Relaxed structures from a DFT study of In at the coincidence interface of Cu(111) with Ti-terminated TiN(111)

They can include metastable forms and reference structures, such as a clean host or a free molecule. Learned potentials proposed many of the starting structures, and made any amorphous part.

A slab (Cu83InN27Ti36, net moment 5.6 μB), relaxed in r2SCAN with the first 30 atoms held:
147
Lattice="7.5849 4.3791 0 -7.5849 4.3791 0 0 0 34.93" pbc="T T F"
N -1.696 2.94 12.618
N 3.361 2.94 12.618
N 0.833 7.319 12.618
N 0.833 1.48 12.66
N -4.224 4.399 12.66
N 0.833 4.399 12.66
N 5.889 4.399 12.66
N -1.696 5.859 12.66
N 3.361 5.859 12.66
Ti -2.523 1.507 13.802
Ti 2.534 1.507 13.802
Ti -0.041 2.94 13.802
Ti 5.015 2.94 13.802
Ti -2.523 4.372 13.802
Ti 2.534 4.372 13.802
Ti 0.006 5.886 13.802
Ti 2.487 7.319 13.802
Ti 0.006 8.751 13.802
Cu -1.696 2.94 16.009
Cu 3.361 2.94 16.009
Cu 0.833 7.319 16.009
Cu -0.502 0.866 16.082
Cu -4.089 2.943 16.082
Cu 0.968 2.943 16.082
Cu -5.553 5.011 16.082
Cu -0.496 5.011 16.082
Cu 4.561 5.011 16.082
Cu -3.03 5.244 16.082
Cu 2.026 5.245 16.082
Cu -1.56 7.322 16.082
Ti -0.01 0.02 6.502
Ti -2.538 1.48 6.502
Ti 2.518 1.48 6.502
Ti -5.067 2.94 6.502
Ti -0.01 2.94 6.502
Ti 5.046 2.94 6.502
Ti -2.538 4.399 6.502
Ti 2.518 4.399 6.502
Ti -0.01 5.859 6.502
N -0.853 1.48 7.656
N -3.381 2.94 7.656
N 1.676 2.939 7.656
N -5.909 4.399 7.656
N -0.853 4.399 7.656
N 4.204 4.399 7.656
N -3.381 5.859 7.656
N 1.676 5.859 7.656
N -0.853 7.319 7.656
Ti 0.833 1.48 8.877
Ti -1.695 2.939 8.881
Ti 3.361 2.939 8.881
Ti -4.224 4.399 8.877
Ti 0.833 4.399 8.877
Ti 5.889 4.399 8.877
Ti -1.695 5.859 8.877
Ti 3.361 5.859 8.877
Ti 0.833 7.319 8.881
N -0.01 0.02 10.15
N -2.538 1.48 10.15
N 2.519 1.48 10.15
N -5.067 2.94 10.15
N -0.011 2.94 10.15
N 5.046 2.94 10.15
N -2.538 4.399 10.15
N 2.518 4.399 10.15
N -0.01 5.86 10.15
Ti -0.851 1.476 11.425
Ti -3.386 2.939 11.424
Ti 1.671 2.939 11.424
Ti -5.907 4.404 11.424
Ti -0.851 4.404 11.424
Ti 4.206 4.404 11.424
Ti -3.379 5.855 11.424
Ti 1.678 5.855 11.425
Ti -0.858 7.319 11.424
Cu -2.935 2.19 18.155
Cu -0.419 2.241 18.155
Cu 2.121 2.19 18.153
Cu -6.779 4.392 18.154
Cu -4.221 4.402 18.159
Cu -1.722 4.393 18.155
Cu 0.836 4.402 18.159
Cu 3.335 4.393 18.154
Cu 5.892 4.401 18.159
Cu -2.948 6.62 18.153
Cu -0.406 6.568 18.154
Cu 2.109 6.62 18.154
Cu -1.686 1.482 20.222
Cu 0.838 1.48 20.214
Cu -5.488 3.676 20.222
Cu -2.96 3.667 20.223
Cu -0.43 3.676 20.222
Cu 2.097 3.667 20.222
Cu 4.626 3.675 20.222
Cu -4.215 5.862 20.222
Cu -1.692 5.861 20.214
Cu 0.842 5.863 20.221
Cu 3.365 5.86 20.214
Cu -0.431 8.046 20.222
Cu -0.426 0.752 22.286
Cu -4.22 2.941 22.285
Cu -1.691 2.942 22.285
Cu 0.836 2.941 22.285
Cu 3.365 2.943 22.287
Cu -5.484 5.132 22.285
Cu -2.955 5.132 22.286
Cu -0.428 5.133 22.284
Cu 2.102 5.131 22.285
Cu 4.629 5.133 22.284
Cu -1.692 7.32 22.286
Cu 0.837 7.321 22.287
Cu -4.22 4.402 24.349
Cu 0.837 4.402 24.35
Cu 5.893 4.402 24.349
Cu -2.955 2.213 24.351
Cu -0.427 2.212 24.351
Cu 2.101 2.212 24.352
Cu -6.748 4.402 24.352
Cu -1.691 4.401 24.35
Cu 3.365 4.402 24.353
Cu -2.955 6.591 24.352
Cu -0.428 6.592 24.352
Cu 2.102 6.591 24.354
Cu -1.687 1.493 26.419
Cu 0.834 1.489 26.41
Cu -5.477 3.676 26.409
Cu -2.944 3.671 26.418
Cu -0.43 3.67 26.418
Cu 2.103 3.676 26.408
Cu 4.637 3.676 26.409
Cu -4.215 5.863 26.409
Cu -1.686 5.855 26.41
Cu 0.841 5.862 26.409
Cu 3.378 5.868 26.411
Cu -0.424 8.055 26.408
Cu 3.371 2.945 28.447
Cu -5.478 5.135 28.447
Cu 2.106 5.135 28.448
Cu -1.686 7.324 28.447
Cu 0.842 7.325 28.448
Cu -0.401 0.721 28.461
Cu -4.256 2.944 28.463
Cu 0.884 2.945 28.463
Cu 4.614 5.099 28.464
Cu -2.97 5.17 28.461
Cu -0.401 5.171 28.463
In -1.686 2.946 29.121

A slab (Cu84InN27Ti36, net moment 4.6 μB), relaxed in r2SCAN with the first 30 atoms held:
148
Lattice="7.5849 4.3791 0 -7.5849 4.3791 0 0 0 34.93" pbc="T T F"
N -1.696 2.94 12.618
N 3.361 2.94 12.618
N 0.833 7.319 12.618
N 0.833 1.48 12.66
N -4.224 4.399 12.66
N 0.833 4.399 12.66
N 5.889 4.399 12.66
N -1.696 5.859 12.66
N 3.361 5.859 12.66
Ti -2.523 1.507 13.802
Ti 2.534 1.507 13.802
Ti -0.041 2.94 13.802
Ti 5.015 2.94 13.802
Ti -2.523 4.372 13.802
Ti 2.534 4.372 13.802
Ti 0.006 5.886 13.802
Ti 2.487 7.319 13.802
Ti 0.006 8.751 13.802
Cu -1.696 2.94 16.009
Cu 3.361 2.94 16.009
Cu 0.833 7.319 16.009
Cu -0.502 0.866 16.082
Cu -4.089 2.943 16.082
Cu 0.968 2.943 16.082
Cu -5.553 5.011 16.082
Cu -0.496 5.011 16.082
Cu 4.561 5.011 16.082
Cu -3.03 5.244 16.082
Cu 2.026 5.245 16.082
Cu -1.56 7.322 16.082
In -1.694 2.938 4.193
Ti -0.017 0.032 6.486
Ti -2.537 1.482 6.516
Ti 2.519 1.481 6.495
Ti -5.053 2.939 6.486
Ti -0.012 2.939 6.516
Ti 5.045 2.939 6.495
Ti -2.537 4.397 6.516
Ti 2.519 4.398 6.495
Ti -0.017 5.847 6.486
N -5.911 4.395 7.643
N 1.674 5.862 7.643
N -0.849 7.318 7.643
N -0.849 1.474 7.665
N -3.388 2.939 7.665
N 1.681 2.939 7.657
N -0.849 4.405 7.665
N 4.201 4.394 7.657
N -3.384 5.863 7.657
Ti 0.836 1.478 8.879
Ti -1.695 2.939 8.887
Ti 3.361 2.939 8.879
Ti -4.226 4.401 8.879
Ti 0.836 4.401 8.879
Ti 5.89 4.395 8.879
Ti -1.695 5.862 8.879
Ti 3.358 5.857 8.879
Ti 0.833 7.318 8.868
N -0.01 0.019 10.146
N -5.068 2.939 10.146
N -0.009 5.86 10.146
N -2.539 1.478 10.151
N 2.518 1.48 10.15
N -0.008 2.94 10.151
N 5.047 2.939 10.151
N -2.539 4.401 10.151
N 2.518 4.399 10.15
Ti -0.851 1.476 11.424
Ti -3.386 2.94 11.424
Ti 1.671 2.94 11.424
Ti -5.908 4.403 11.422
Ti -0.85 4.404 11.424
Ti 4.206 4.404 11.424
Ti -3.379 5.855 11.425
Ti 1.677 5.856 11.422
Ti -0.857 7.319 11.422
Cu -2.936 2.19 18.154
Cu -0.421 2.24 18.154
Cu 2.121 2.189 18.154
Cu -6.779 4.393 18.155
Cu -4.222 4.401 18.158
Cu -1.722 4.393 18.155
Cu 0.835 4.401 18.158
Cu 3.334 4.393 18.154
Cu 5.892 4.401 18.158
Cu -2.949 6.62 18.154
Cu -0.408 6.569 18.154
Cu 2.107 6.62 18.154
Cu -1.688 1.482 20.222
Cu 0.836 1.48 20.215
Cu -5.488 3.675 20.222
Cu -2.961 3.666 20.223
Cu -0.431 3.675 20.222
Cu 2.095 3.667 20.223
Cu 4.625 3.675 20.222
Cu -4.216 5.861 20.222
Cu -1.693 5.859 20.215
Cu 0.841 5.861 20.222
Cu 3.364 5.859 20.215
Cu -0.433 8.046 20.223
Cu -0.429 0.751 22.286
Cu -4.223 2.94 22.286
Cu -1.694 2.941 22.286
Cu 0.834 2.94 22.286
Cu 3.363 2.941 22.286
Cu -5.486 5.131 22.285
Cu -2.957 5.13 22.286
Cu -0.43 5.131 22.285
Cu 2.1 5.13 22.286
Cu 4.627 5.131 22.285
Cu -1.695 7.319 22.286
Cu 0.834 7.32 22.286
Cu -2.956 2.213 24.351
Cu -0.427 2.212 24.352
Cu 2.101 2.213 24.351
Cu -6.748 4.402 24.352
Cu -4.22 4.402 24.351
Cu -1.691 4.402 24.351
Cu 0.837 4.402 24.351
Cu 3.365 4.402 24.351
Cu 5.893 4.402 24.351
Cu -2.955 6.591 24.352
Cu -0.427 6.592 24.351
Cu 2.101 6.591 24.352
Cu -1.688 1.485 26.411
Cu 0.84 1.484 26.41
Cu -5.481 3.674 26.411
Cu -2.953 3.674 26.411
Cu -0.424 3.674 26.411
Cu 2.104 3.674 26.411
Cu 4.632 3.674 26.411
Cu -4.217 5.864 26.411
Cu -1.688 5.863 26.41
Cu 0.84 5.864 26.411
Cu 3.369 5.863 26.41
Cu -0.424 8.053 26.411
Cu -0.424 0.755 28.452
Cu -4.217 2.944 28.452
Cu -1.689 2.944 28.453
Cu 0.839 2.944 28.452
Cu 3.368 2.944 28.453
Cu -5.481 5.133 28.452
Cu -2.953 5.134 28.452
Cu -0.424 5.134 28.452
Cu 2.104 5.134 28.452
Cu 4.632 5.133 28.452
Cu -1.689 7.323 28.452
Cu 0.84 7.323 28.453

A slab (Cu84InN27Ti36, net moment 4.6 μB), relaxed in r2SCAN with the first 30 atoms held:
148
Lattice="7.5849 4.3791 0 -7.5849 4.3791 0 0 0 34.93" pbc="T T F"
N -1.696 2.94 12.618
N 3.361 2.94 12.618
N 0.833 7.319 12.618
N 0.833 1.48 12.66
N -4.224 4.399 12.66
N 0.833 4.399 12.66
N 5.889 4.399 12.66
N -1.696 5.859 12.66
N 3.361 5.859 12.66
Ti -2.523 1.507 13.802
Ti 2.534 1.507 13.802
Ti -0.041 2.94 13.802
Ti 5.015 2.94 13.802
Ti -2.523 4.372 13.802
Ti 2.534 4.372 13.802
Ti 0.006 5.886 13.802
Ti 2.487 7.319 13.802
Ti 0.006 8.751 13.802
Cu -1.696 2.94 16.009
Cu 3.361 2.94 16.009
Cu 0.833 7.319 16.009
Cu -0.502 0.866 16.082
Cu -4.089 2.943 16.082
Cu 0.968 2.943 16.082
Cu -5.553 5.011 16.082
Cu -0.496 5.011 16.082
Cu 4.561 5.011 16.082
Cu -3.03 5.244 16.082
Cu 2.026 5.245 16.082
Cu -1.56 7.322 16.082
In -4.222 4.398 4.193
Ti 0.005 0.019 6.486
Ti -2.545 1.493 6.486
Ti 2.52 1.478 6.516
Ti -5.066 2.941 6.516
Ti -0.009 2.94 6.494
Ti 5.039 2.926 6.486
Ti -2.54 4.399 6.516
Ti 2.517 4.398 6.494
Ti -0.009 5.858 6.494
N -0.854 1.476 7.643
N 4.208 4.399 7.643
N -0.855 7.322 7.643
N -3.377 2.933 7.665
N 1.673 2.944 7.657
N -5.916 4.399 7.665
N -0.847 4.399 7.657
N -3.377 5.865 7.665
N 1.673 5.854 7.657
Ti 0.83 1.481 8.879
Ti -1.692 2.937 8.883
Ti 3.361 2.942 8.883
Ti -4.224 4.399 8.883
Ti 0.833 4.399 8.875
Ti 5.89 4.399 8.863
Ti -1.692 5.86 8.879
Ti 3.361 5.855 8.879
Ti 0.83 7.317 8.883
N -0.01 0.019 10.146
N -2.538 1.48 10.145
N 5.046 2.94 10.145
N 2.517 1.482 10.151
N -5.068 2.937 10.151
N -0.011 2.939 10.151
N -2.535 4.399 10.151
N 2.519 4.398 10.15
N -0.01 5.86 10.15
Ti -0.851 1.474 11.422
Ti -3.386 2.94 11.424
Ti 1.67 2.94 11.424
Ti -5.907 4.404 11.424
Ti -0.85 4.404 11.424
Ti 4.208 4.404 11.422
Ti -3.379 5.855 11.424
Ti 1.678 5.855 11.425
Ti -0.859 7.32 11.422
Cu -2.936 2.19 18.154
Cu -0.421 2.241 18.154
Cu 2.12 2.19 18.154
Cu -6.779 4.393 18.155
Cu -4.222 4.401 18.158
Cu -1.723 4.393 18.155
Cu 0.835 4.401 18.158
Cu 3.334 4.393 18.154
Cu 5.891 4.401 18.158
Cu -2.949 6.62 18.154
Cu -0.408 6.569 18.154
Cu 2.107 6.62 18.154
Cu -1.688 1.482 20.222
Cu 0.836 1.48 20.215
Cu -5.488 3.676 20.222
Cu -2.961 3.667 20.223
Cu -0.431 3.676 20.222
Cu 2.095 3.667 20.223
Cu 4.625 3.676 20.222
Cu -4.216 5.861 20.222
Cu -1.693 5.86 20.215
Cu 0.84 5.862 20.222
Cu 3.364 5.86 20.215
Cu -0.433 8.046 20.223
Cu -0.429 0.752 22.286
Cu -4.223 2.94 22.286
Cu -1.694 2.941 22.285
Cu 0.834 2.94 22.286
Cu 3.363 2.941 22.285
Cu -5.486 5.132 22.285
Cu -2.957 5.131 22.286
Cu -0.43 5.132 22.285
Cu 2.1 5.131 22.286
Cu 4.627 5.132 22.285
Cu -1.694 7.319 22.286
Cu 0.834 7.321 22.285
Cu -2.956 2.213 24.351
Cu -0.427 2.213 24.352
Cu 2.101 2.213 24.351
Cu -6.748 4.402 24.352
Cu -4.22 4.403 24.351
Cu -1.691 4.402 24.352
Cu 0.837 4.403 24.351
Cu 3.365 4.402 24.352
Cu 5.893 4.403 24.351
Cu -2.955 6.592 24.352
Cu -0.427 6.592 24.352
Cu 2.101 6.592 24.352
Cu -1.688 1.485 26.411
Cu 0.84 1.484 26.41
Cu -5.481 3.674 26.411
Cu -2.953 3.675 26.411
Cu -0.424 3.674 26.411
Cu 2.104 3.675 26.411
Cu 4.633 3.674 26.411
Cu -4.217 5.864 26.411
Cu -1.688 5.864 26.41
Cu 0.84 5.864 26.411
Cu 3.369 5.864 26.41
Cu -0.424 8.054 26.411
Cu -0.424 0.755 28.452
Cu -4.217 2.944 28.452
Cu -1.689 2.945 28.453
Cu 0.839 2.944 28.452
Cu 3.368 2.945 28.453
Cu -5.481 5.134 28.452
Cu -2.953 5.134 28.452
Cu -0.424 5.134 28.452
Cu 2.104 5.134 28.452
Cu 4.632 5.134 28.452
Cu -1.689 7.323 28.452
Cu 0.84 7.324 28.453
